Relaxed structures from a DFT study of these cases:
- MoO2Cl2 adsorbed on a full inhibitor layer of acetylacetone (enol) (bound by Hacac → C5H7O2* + ½ H2; 3.4 per nm²) on bare TiN(100)
- the reaction MoO2Cl2 → MoO2Cl* + Cl* at a full inhibitor layer of acetylacetone (enol) (bound by Hacac → C5H7O2* + ½ H2; 3.4 per nm²) on bare TiN(100)
- MoO2Cl2 adsorbed on a full inhibitor layer of acetylacetone (enol) (bound by Hacac → C5H7O2* + ½ H2; 3.4 per nm²), less one molecule per cell, on bare TiN(100)
- the reaction MoO2Cl2 → MoO2Cl* + Cl* at a full inhibitor layer of acetylacetone (enol) (bound by Hacac → C5H7O2* + ½ H2; 3.4 per nm²), less one molecule per cell, on bare TiN(100)
- the reaction MoO2Cl2 → MoO2Cl2* (between the inhibitors) at a full inhibitor layer of acetylacetone (enol) (bound by Hacac → C5H7O2* + ½ H2; 3.4 per nm²), less one molecule per cell, on bare TiN(100)

They can include metastable forms and reference structures, such as a clean host or a free molecule. Learned potentials proposed many of the starting structures, and made any amorphous part.

A slab (C30Cl2H42MoN80O14Ti80), relaxed in r2SCAN+rVV10 with the first 80 atoms held:
249
Lattice="13.3585 0 0 0 13.3585 0 0 0 30" pbc="T T F"
N 0 0 6
N 6.679 0 6
Ti 4.676 0.668 6
Ti 11.355 0.668 6
N 2.672 1.336 6
N 9.351 1.336 6
Ti 0.668 2.004 6
Ti 7.347 2.004 6
N 5.343 2.672 6
N 12.023 2.672 6
Ti 3.34 3.34 6
Ti 10.019 3.34 6
N 1.336 4.008 6
N 8.015 4.008 6
Ti 6.011 4.676 6
Ti 12.691 4.676 6
N 4.008 5.343 6
N 10.687 5.343 6
Ti 2.004 6.011 6
Ti 8.683 6.011 6
N 0 6.679 6
N 6.679 6.679 6
Ti 4.676 7.347 6
Ti 11.355 7.347 6
N 2.672 8.015 6
N 9.351 8.015 6
Ti 0.668 8.683 6
Ti 7.347 8.683 6
N 5.343 9.351 6
N 12.023 9.351 6
Ti 3.34 10.019 6
Ti 10.019 10.019 6
N 1.336 10.687 6
N 8.015 10.687 6
Ti 6.011 11.355 6
Ti 12.691 11.355 6
N 4.008 12.023 6
N 10.687 12.023 6
Ti 2.004 12.691 6
Ti 8.683 12.691 6
Ti 0 0 8.112
Ti 6.679 0 8.112
N 4.676 0.668 8.112
N 11.355 0.668 8.112
Ti 2.672 1.336 8.112
Ti 9.351 1.336 8.112
N 0.668 2.004 8.112
N 7.347 2.004 8.112
Ti 5.343 2.672 8.112
Ti 12.023 2.672 8.112
N 3.34 3.34 8.112
N 10.019 3.34 8.112
Ti 1.336 4.008 8.112
Ti 8.015 4.008 8.112
N 6.011 4.676 8.112
N 12.691 4.676 8.112
Ti 4.008 5.343 8.112
Ti 10.687 5.343 8.112
N 2.004 6.011 8.112
N 8.683 6.011 8.112
Ti 0 6.679 8.112
Ti 6.679 6.679 8.112
N 4.676 7.347 8.112
N 11.355 7.347 8.112
Ti 2.672 8.015 8.112
Ti 9.351 8.015 8.112
N 0.668 8.683 8.112
N 7.347 8.683 8.112
Ti 5.343 9.351 8.112
Ti 12.023 9.351 8.112
N 3.34 10.019 8.112
N 10.019 10.019 8.112
Ti 1.336 10.687 8.112
Ti 8.015 10.687 8.112
N 6.011 11.355 8.112
N 12.691 11.355 8.112
Ti 4.008 12.023 8.112
Ti 10.687 12.023 8.112
N 2.004 12.691 8.112
N 8.683 12.691 8.112
N 0.001 0.005 10.237
N 6.679 0.009 10.24
Ti 4.642 0.666 10.22
Ti 11.319 0.661 10.214
Ti 0.707 2.008 10.226
Ti 7.385 2.022 10.231
N 5.347 2.673 10.241
N 12.021 2.674 10.245
Ti 3.317 3.336 10.236
Ti 9.982 3.359 10.231
Ti 6.056 4.679 10.214
Ti 12.704 4.695 10.232
N 4.012 5.34 10.245
Ti 1.982 6.019 10.228
Ti 8.681 6.003 10.237
Ti 11.337 7.329 10.242
Ti 4.658 7.354 10.233
Ti 0.696 8.658 10.229
Ti 7.379 8.667 10.217
N 12.023 9.342 10.241
N 5.343 9.35 10.238
Ti 3.311 10.032 10.223
Ti 9.994 10.027 10.214
N 8.007 10.687 10.248
Ti 6.01 11.352 10.222
Ti 12.699 11.35 10.219
N 10.695 12.016 10.247
Ti 2.031 12.687 10.222
Ti 8.704 12.683 10.212
N 2.675 1.336 10.27
N 9.353 1.338 10.266
N 1.333 4.011 10.261
N 8.015 4.011 10.273
N 10.688 5.34 10.261
N 6.675 6.684 10.256
N 13.348 6.682 10.274
N 2.675 8.015 10.27
N 9.357 8.01 10.274
N 1.33 10.686 10.256
N 4.014 12.019 10.258
Ti 5.348 2.673 12.228
Ti 12.028 2.67 12.211
Ti 4.002 5.357 12.223
Ti 12.026 9.347 12.215
Ti 5.343 9.353 12.215
Ti -0.001 13.354 12.21
Ti 6.676 13.35 12.211
N 4.705 0.672 12.321
N 11.386 0.667 12.314
N 0.655 1.992 12.34
N 7.346 2.001 12.342
N 10.014 3.315 12.3
N 5.994 4.673 12.305
N 12.681 4.66 12.293
N 2.025 6.011 12.304
N 8.676 6.014 12.292
N 4.671 7.349 12.339
N 11.349 7.359 12.341
N 0.651 8.688 12.305
N 7.332 8.7 12.29
N 3.35 10.013 12.297
N 10.026 10.01 12.273
N 6.009 11.361 12.305
N 12.695 11.354 12.3
N 1.994 12.699 12.295
N 8.674 12.699 12.266
Ti 2.682 1.326 12.44
Ti 9.361 1.316 12.434
N 3.362 3.352 12.358
Ti 1.351 3.987 12.408
Ti 10.676 5.348 12.408
Ti 0.012 6.665 12.442
Ti 6.693 6.684 12.37
Ti 1.333 10.695 12.411
Ti 8.01 10.701 12.393
Ti 4.009 12.024 12.412
Ti 10.69 12.01 12.379
Ti 2.667 8.032 12.457
Ti 9.347 8.051 12.478
Ti 7.993 4.013 12.638
O 6.664 6.712 14.334
O 1.309 10.745 14.34
O 7.979 10.845 14.312
O 10.751 11.84 14.31
O 9.543 1.09 14.389
O 2.826 1.237 14.423
O 1.192 4.095 14.361
O 7.721 4.131 14.447
O 0.046 6.649 14.404
O 2.559 8.111 14.421
O 9.206 8.219 14.416
O 4.052 11.982 14.363
H 5.547 2.434 14.589
Cl 10.559 5.136 14.695
H 12.312 2.399 15.069
H 0.608 1.784 15.247
H 7.095 1.841 15.216
C 0.383 3.924 15.335
C 5.975 6.382 15.343
C 6.284 2.543 15.418
H 4.711 8.07 15.443
C 10.074 1.059 15.549
C 6.824 3.949 15.457
C 11.009 12.096 15.524
C 3.35 1.236 15.585
C 13.263 2.531 15.609
C 13.029 6.271 15.559
C 2.217 8.234 15.641
C 8.779 8.323 15.616
C 1.369 10.606 15.601
C 8.004 10.714 15.573
C 4.269 12.259 15.582
H 3.105 3.342 15.798
C 5.872 5.027 15.772
H 11.536 7.745 15.779
H 12.218 10.367 15.848
H 9.646 3.119 15.886
H 8.568 6.235 15.931
H 5.489 10.542 15.943
H 6.918 12.528 15.917
H 2.85 6.218 16.027
H 0.251 12.393 15.967
C 10.822 0 16.089
C 13.214 4.978 16.071
C 5.38 7.51 16.099
C 4.045 0.16 16.153
H 4.903 4.761 16.201
C 1.717 9.407 16.229
C 8.288 9.501 16.201
H 5.766 2.246 16.322
C 9.753 2.195 16.45
C 3.128 2.457 16.435
C 12.334 7.309 16.382
H 6.205 8.177 16.367
C 11.437 10.931 16.361
C 4.71 11.117 16.447
C 1.062 11.823 16.422
C 7.713 11.942 16.382
H 1.94 12.473 16.433
H 8.606 12.569 16.397
C 8.851 7.123 16.5
H 10.581 10.259 16.468
C 2.399 7.056 16.557
H 13.037 8.114 16.611
H 3.861 10.442 16.579
H 13.024 2.375 16.661
H 9.874 6.931 16.818
H 8.791 1.993 16.931
H 2.15 2.388 16.919
H 12.659 4.736 16.968
H 1.443 6.727 16.959
H 4.894 7.201 17.012
H 11.12 0.12 17.123
H 4.352 0.284 17.184
H 10.486 2.312 17.244
H 3.874 2.559 17.222
H 11.933 6.903 17.309
H 1.616 9.384 17.308
H 8.123 9.459 17.271
H 3.006 7.33 17.419
H 8.235 7.252 17.385
H 11.778 11.226 17.351
H 5.056 11.441 17.425
H 7.45 11.704 17.411
H 0.813 11.573 17.452
Mo 6.888 4.658 17.718
O 5.877 3.472 18.385
Cl 9.073 4.411 18.438
O 6.515 6.205 18.376

A slab (C30Cl2H42MoN80O14Ti80), relaxed in r2SCAN+rVV10 with the first 80 atoms held:
249
Lattice="13.3585 0 0 0 13.3585 0 0 0 30" pbc="T T F"
N 0 0 6
N 6.679 0 6
Ti 4.676 0.668 6
Ti 11.355 0.668 6
N 2.672 1.336 6
N 9.351 1.336 6
Ti 0.668 2.004 6
Ti 7.347 2.004 6
N 5.343 2.672 6
N 12.023 2.672 6
Ti 3.34 3.34 6
Ti 10.019 3.34 6
N 1.336 4.008 6
N 8.015 4.008 6
Ti 6.011 4.676 6
Ti 12.691 4.676 6
N 4.008 5.343 6
N 10.687 5.343 6
Ti 2.004 6.011 6
Ti 8.683 6.011 6
N 0 6.679 6
N 6.679 6.679 6
Ti 4.676 7.347 6
Ti 11.355 7.347 6
N 2.672 8.015 6
N 9.351 8.015 6
Ti 0.668 8.683 6
Ti 7.347 8.683 6
N 5.343 9.351 6
N 12.023 9.351 6
Ti 3.34 10.019 6
Ti 10.019 10.019 6
N 1.336 10.687 6
N 8.015 10.687 6
Ti 6.011 11.355 6
Ti 12.691 11.355 6
N 4.008 12.023 6
N 10.687 12.023 6
Ti 2.004 12.691 6
Ti 8.683 12.691 6
Ti 0 0 8.112
Ti 6.679 0 8.112
N 4.676 0.668 8.112
N 11.355 0.668 8.112
Ti 2.672 1.336 8.112
Ti 9.351 1.336 8.112
N 0.668 2.004 8.112
N 7.347 2.004 8.112
Ti 5.343 2.672 8.112
Ti 12.023 2.672 8.112
N 3.34 3.34 8.112
N 10.019 3.34 8.112
Ti 1.336 4.008 8.112
Ti 8.015 4.008 8.112
N 6.011 4.676 8.112
N 12.691 4.676 8.112
Ti 4.008 5.343 8.112
Ti 10.687 5.343 8.112
N 2.004 6.011 8.112
N 8.683 6.011 8.112
Ti 0 6.679 8.112
Ti 6.679 6.679 8.112
N 4.676 7.347 8.112
N 11.355 7.347 8.112
Ti 2.672 8.015 8.112
Ti 9.351 8.015 8.112
N 0.668 8.683 8.112
N 7.347 8.683 8.112
Ti 5.343 9.351 8.112
Ti 12.023 9.351 8.112
N 3.34 10.019 8.112
N 10.019 10.019 8.112
Ti 1.336 10.687 8.112
Ti 8.015 10.687 8.112
N 6.011 11.355 8.112
N 12.691 11.355 8.112
Ti 4.008 12.023 8.112
Ti 10.687 12.023 8.112
N 2.004 12.691 8.112
N 8.683 12.691 8.112
N 0.001 0.005 10.237
N 6.678 0.008 10.237
Ti 4.64 0.667 10.22
Ti 11.32 0.661 10.213
Ti 0.707 2.009 10.226
Ti 7.383 2.019 10.227
N 5.347 2.673 10.234
N 12.022 2.674 10.244
Ti 3.318 3.335 10.238
Ti 9.984 3.359 10.23
Ti 6.054 4.68 10.215
Ti 12.703 4.697 10.234
N 4.012 5.34 10.245
Ti 1.982 6.019 10.229
Ti 8.682 6.007 10.237
Ti 11.336 7.33 10.245
Ti 4.66 7.354 10.233
Ti 0.695 8.658 10.23
Ti 7.38 8.666 10.218
N 5.343 9.35 10.238
N 12.024 9.342 10.242
Ti 3.31 10.031 10.223
Ti 9.995 10.028 10.214
N 8.008 10.687 10.248
Ti 12.699 11.35 10.22
Ti 6.009 11.351 10.218
N 10.696 12.016 10.247
Ti 2.03 12.687 10.223
Ti 8.706 12.684 10.21
N 2.674 1.336 10.271
N 9.354 1.338 10.265
N 1.333 4.012 10.261
N 8.015 4.012 10.277
N 10.687 5.341 10.262
N 6.676 6.684 10.259
N 13.348 6.683 10.275
N 2.676 8.014 10.271
N 9.357 8.012 10.277
N 1.33 10.685 10.257
N 4.013 12.019 10.256
Ti 5.346 2.67 12.224
Ti 12.028 2.671 12.211
Ti 4.004 5.357 12.224
Ti 12.027 9.348 12.217
Ti 5.344 9.351 12.215
Ti -0.001 13.353 12.21
Ti 6.676 13.35 12.205
N 4.703 0.67 12.321
N 11.386 0.669 12.313
N 0.654 1.992 12.339
N 7.346 1.996 12.33
N 10.013 3.316 12.299
N 5.993 4.672 12.301
N 12.679 4.661 12.297
N 2.025 6.01 12.304
N 8.678 6.016 12.29
N 4.676 7.348 12.345
N 11.348 7.361 12.345
N 0.652 8.688 12.306
N 7.333 8.702 12.294
N 3.35 10.012 12.296
N 10.026 10.013 12.273
N 6.007 11.36 12.298
N 12.695 11.355 12.302
N 1.994 12.698 12.296
N 8.676 12.703 12.263
Ti 2.68 1.324 12.444
Ti 9.363 1.314 12.44
N 3.36 3.351 12.359
Ti 1.353 3.988 12.408
Ti 10.672 5.351 12.414
Ti 0.012 6.666 12.446
Ti 6.696 6.682 12.386
Ti 1.333 10.694 12.415
Ti 8.009 10.707 12.389
Ti 4.009 12.023 12.41
Ti 10.691 12.011 12.382
Ti 2.667 8.032 12.454
Ti 9.345 8.061 12.489
Ti 7.994 4 12.598
O 6.737 6.689 14.339
O 1.31 10.736 14.348
O 7.963 10.896 14.3
O 10.747 11.859 14.312
O 9.551 1.105 14.393
O 2.804 1.234 14.435
H 5.243 2.568 14.435
O 1.193 4.095 14.362
O 7.697 4.066 14.425
O 0.043 6.653 14.409
O 2.567 8.106 14.416
O 9.197 8.284 14.433
O 4.05 11.979 14.356
Cl 10.53 5.151 14.697
H 6.783 1.784 14.934
H 12.275 2.423 15.02
H 0.561 1.778 15.208
C 6.045 2.539 15.203
C 0.366 3.922 15.321
C 6.717 3.879 15.347
C 6.037 6.359 15.35
H 4.648 7.938 15.447
C 10.994 12.106 15.531
C 10.069 1.072 15.56
C 3.289 1.2 15.613
C 13.222 2.532 15.571
C 13.017 6.268 15.559
C 2.212 8.212 15.635
C 8.756 8.402 15.627
C 1.351 10.578 15.607
C 7.978 10.79 15.564
C 4.238 12.233 15.585
C 5.886 5.019 15.75
H 11.504 7.72 15.776
H 9.661 3.132 15.884
H 3.043 3.305 15.886
H 8.69 6.306 15.916
H 12.195 10.37 15.85
H 5.48 10.53 15.922
H 6.837 12.574 15.884
H 2.81 6.18 15.982
H 0.24 12.37 15.977
C 10.806 0.007 16.103
H 5.546 2.222 16.111
C 13.197 4.971 16.063
C 5.429 7.505 16.076
C 3.979 0.117 16.175
H 6.201 8.268 16.186
C 1.695 9.374 16.227
C 8.268 9.587 16.204
H 4.989 4.805 16.334
C 7.66 12.026 16.347
H 8.531 12.683 16.329
C 12.305 7.293 16.382
C 11.413 10.934 16.363
C 4.692 11.085 16.433
C 1.033 11.783 16.443
C 9.733 2.209 16.454
C 3.044 2.398 16.492
C 2.414 7.027 16.54
C 8.799 7.205 16.514
H 10.554 10.266 16.461
H 1.917 12.422 16.491
H 12.967 2.367 16.618
H 12.998 8.104 16.621
H 3.852 10.396 16.554
H 8.749 2.005 16.892
H 2.057 2.318 16.954
H 12.63 4.722 16.95
H 1.474 6.727 17
H 9.765 7.112 17.011
H 5.042 7.233 17.049
H 11.093 0.119 17.141
H 4.268 0.227 17.213
H 10.429 2.328 17.283
H 3.776 2.469 17.297
H 11.899 6.874 17.301
H 8.043 7.264 17.297
H 1.582 9.34 17.305
H 8.097 9.55 17.274
H 3.084 7.28 17.361
H 11.749 11.222 17.357
H 5.033 11.4 17.417
H 7.422 11.81 17.387
Mo 7.139 4.251 17.529
H 0.753 11.515 17.46
O 8.789 4.585 17.745
O 6.655 2.722 18.119
Cl 5.983 5.747 18.914

A slab (C30H42N80O12Ti80), relaxed in r2SCAN+rVV10 with the first 80 atoms held:
244
Lattice="13.3585 0 0 0 13.3585 0 0 0 25" pbc="T T F"
N 0 0 6
N 6.679 0 6
Ti 4.676 0.668 6
Ti 11.355 0.668 6
N 2.672 1.336 6
N 9.351 1.336 6
Ti 0.668 2.004 6
Ti 7.347 2.004 6
N 5.343 2.672 6
N 12.023 2.672 6
Ti 3.34 3.34 6
Ti 10.019 3.34 6
N 1.336 4.008 6
N 8.015 4.008 6
Ti 6.011 4.676 6
Ti 12.691 4.676 6
N 4.008 5.343 6
N 10.687 5.343 6
Ti 2.004 6.011 6
Ti 8.683 6.011 6
N 0 6.679 6
N 6.679 6.679 6
Ti 4.676 7.347 6
Ti 11.355 7.347 6
N 2.672 8.015 6
N 9.351 8.015 6
Ti 0.668 8.683 6
Ti 7.347 8.683 6
N 5.343 9.351 6
N 12.023 9.351 6
Ti 3.34 10.019 6
Ti 10.019 10.019 6
N 1.336 10.687 6
N 8.015 10.687 6
Ti 6.011 11.355 6
Ti 12.691 11.355 6
N 4.008 12.023 6
N 10.687 12.023 6
Ti 2.004 12.691 6
Ti 8.683 12.691 6
Ti 0 0 8.112
Ti 6.679 0 8.112
N 4.676 0.668 8.112
N 11.355 0.668 8.112
Ti 2.672 1.336 8.112
Ti 9.351 1.336 8.112
N 0.668 2.004 8.112
N 7.347 2.004 8.112
Ti 5.343 2.672 8.112
Ti 12.023 2.672 8.112
N 3.34 3.34 8.112
N 10.019 3.34 8.112
Ti 1.336 4.008 8.112
Ti 8.015 4.008 8.112
N 6.011 4.676 8.112
N 12.691 4.676 8.112
Ti 4.008 5.343 8.112
Ti 10.687 5.343 8.112
N 2.004 6.011 8.112
N 8.683 6.011 8.112
Ti 0 6.679 8.112
Ti 6.679 6.679 8.112
N 4.676 7.347 8.112
N 11.355 7.347 8.112
Ti 2.672 8.015 8.112
Ti 9.351 8.015 8.112
N 0.668 8.683 8.112
N 7.347 8.683 8.112
Ti 5.343 9.351 8.112
Ti 12.023 9.351 8.112
N 3.34 10.019 8.112
N 10.019 10.019 8.112
Ti 1.336 10.687 8.112
Ti 8.015 10.687 8.112
N 6.011 11.355 8.112
N 12.691 11.355 8.112
Ti 4.008 12.023 8.112
Ti 10.687 12.023 8.112
N 2.004 12.691 8.112
N 8.683 12.691 8.112
N -0.001 0.002 10.241
N 6.678 0.001 10.241
Ti 4.64 0.658 10.22
Ti 11.319 0.658 10.22
Ti 0.701 2.004 10.229
Ti 7.38 2.004 10.229
N 5.343 2.671 10.236
N 12.023 2.671 10.236
Ti 3.309 3.335 10.231
Ti 9.988 3.335 10.231
Ti 6.045 4.686 10.216
Ti 12.724 4.686 10.215
N 4.009 5.341 10.24
N 10.688 5.341 10.241
Ti 1.983 6.022 10.225
Ti 8.662 6.021 10.226
Ti 4.671 7.353 10.233
Ti 11.349 7.352 10.232
Ti 0.696 8.668 10.223
Ti 7.376 8.668 10.226
N 5.344 9.35 10.242
N 12.023 9.351 10.24
Ti 3.314 10.035 10.225
Ti 9.993 10.036 10.223
Ti 6.017 11.349 10.232
Ti 12.696 11.349 10.231
Ti 2.027 12.683 10.227
Ti 8.706 12.683 10.227
N 2.673 1.333 10.269
N 9.352 1.333 10.269
N 1.336 4.011 10.26
N 8.015 4.01 10.259
N 6.672 6.685 10.259
N 13.351 6.685 10.256
N 2.679 8.016 10.263
N 9.357 8.015 10.264
N 1.331 10.687 10.261
N 8.01 10.687 10.262
N 4.015 12.017 10.26
N 10.694 12.017 10.259
Ti 5.337 2.673 12.206
Ti 12.018 2.673 12.206
Ti 4.005 5.352 12.22
Ti 10.683 5.352 12.22
Ti 5.345 9.349 12.222
Ti 12.024 9.349 12.22
Ti 0.001 13.351 12.216
Ti 6.68 13.351 12.216
N 4.701 0.674 12.325
N 11.381 0.674 12.324
N 0.653 1.997 12.341
N 7.332 1.996 12.341
N 5.985 4.669 12.306
N 12.664 4.67 12.303
N 2.019 6.008 12.305
N 8.698 6.007 12.308
N 4.671 7.345 12.331
N 11.35 7.346 12.33
N 0.655 8.688 12.292
N 7.335 8.687 12.299
N 3.353 10.01 12.299
N 10.033 10.01 12.296
N 6.015 11.354 12.325
N 12.694 11.354 12.322
N 1.991 12.696 12.305
N 8.671 12.696 12.304
Ti 2.676 1.33 12.428
Ti 9.356 1.33 12.43
N 3.356 3.352 12.362
N 10.036 3.351 12.361
Ti 1.343 4 12.389
Ti 8.022 3.997 12.386
Ti 0.009 6.671 12.39
Ti 6.689 6.67 12.396
Ti 2.676 8.021 12.427
Ti 9.359 8.022 12.428
Ti 1.336 10.683 12.424
Ti 8.018 10.683 12.424
Ti 4.006 12.025 12.409
Ti 10.686 12.025 12.406
O 2.81 1.247 14.419
O 9.496 1.245 14.419
O 7.755 4.15 14.375
O 1.068 4.169 14.377
O 6.594 6.739 14.387
O 13.269 6.756 14.381
O 2.594 8.047 14.382
O 9.286 8.059 14.388
O 1.331 10.661 14.372
O 8.023 10.675 14.376
O 4.045 11.997 14.369
O 10.728 11.994 14.365
H 5.617 2.157 14.863
H 12.277 2.18 14.861
H 7.312 1.832 15.211
H 0.615 1.851 15.203
C 0.109 3.935 15.179
C 6.8 3.915 15.183
C 6.474 2.476 15.472
C 13.138 2.497 15.467
C 6.077 6.284 15.454
C 12.756 6.307 15.45
C 3.343 1.257 15.575
C 10.026 1.25 15.577
C 2.231 8.097 15.598
C 8.843 8.077 15.579
C 1.383 10.469 15.625
C 8.054 10.467 15.627
C 4.237 12.269 15.59
C 10.914 12.259 15.588
H 3.358 3.387 15.718
H 10.054 3.379 15.728
H 8.849 5.949 15.656
C 6.051 4.925 15.802
C 12.716 4.946 15.796
H 4.737 7.891 15.836
H 3.083 6.161 15.927
H 11.431 7.918 15.88
H 5.429 10.531 15.954
H 12.103 10.52 15.954
H 0.317 12.283 16.028
H 7.008 12.288 16.046
C 4.011 0.174 16.161
C 10.69 0.164 16.162
C 1.728 9.249 16.225
C 8.349 9.227 16.215
C 3.183 2.527 16.369
C 9.866 2.518 16.374
C 2.385 6.841 16.413
C 8.921 6.787 16.351
C 5.493 7.314 16.372
C 12.218 7.349 16.382
H 6.167 2.322 16.507
H 12.834 2.344 16.503
H 1.431 6.316 16.487
C 4.659 11.119 16.458
C 11.328 11.105 16.454
C 1.083 11.66 16.493
C 7.767 11.653 16.505
H 5.425 4.639 16.638
H 12.09 4.664 16.634
H 6.284 8.021 16.633
H 13.023 8.058 16.587
H 10.468 10.44 16.578
H 3.8 10.456 16.593
H 1.98 12.277 16.581
H 8.672 12.261 16.594
H 2.154 2.615 16.728
H 8.835 2.612 16.724
H 9.871 6.714 16.878
H 8.13 6.711 17.096
H 4.315 0.298 17.193
H 10.99 0.284 17.196
H 10.526 2.545 17.241
H 3.85 2.561 17.229
H 5.068 6.882 17.275
H 11.852 6.935 17.319
H 1.616 9.197 17.302
H 8.187 9.151 17.284
H 2.717 7.061 17.429
H 5.013 11.44 17.436
H 11.673 11.42 17.437
H 0.77 11.369 17.495
H 7.454 11.358 17.506
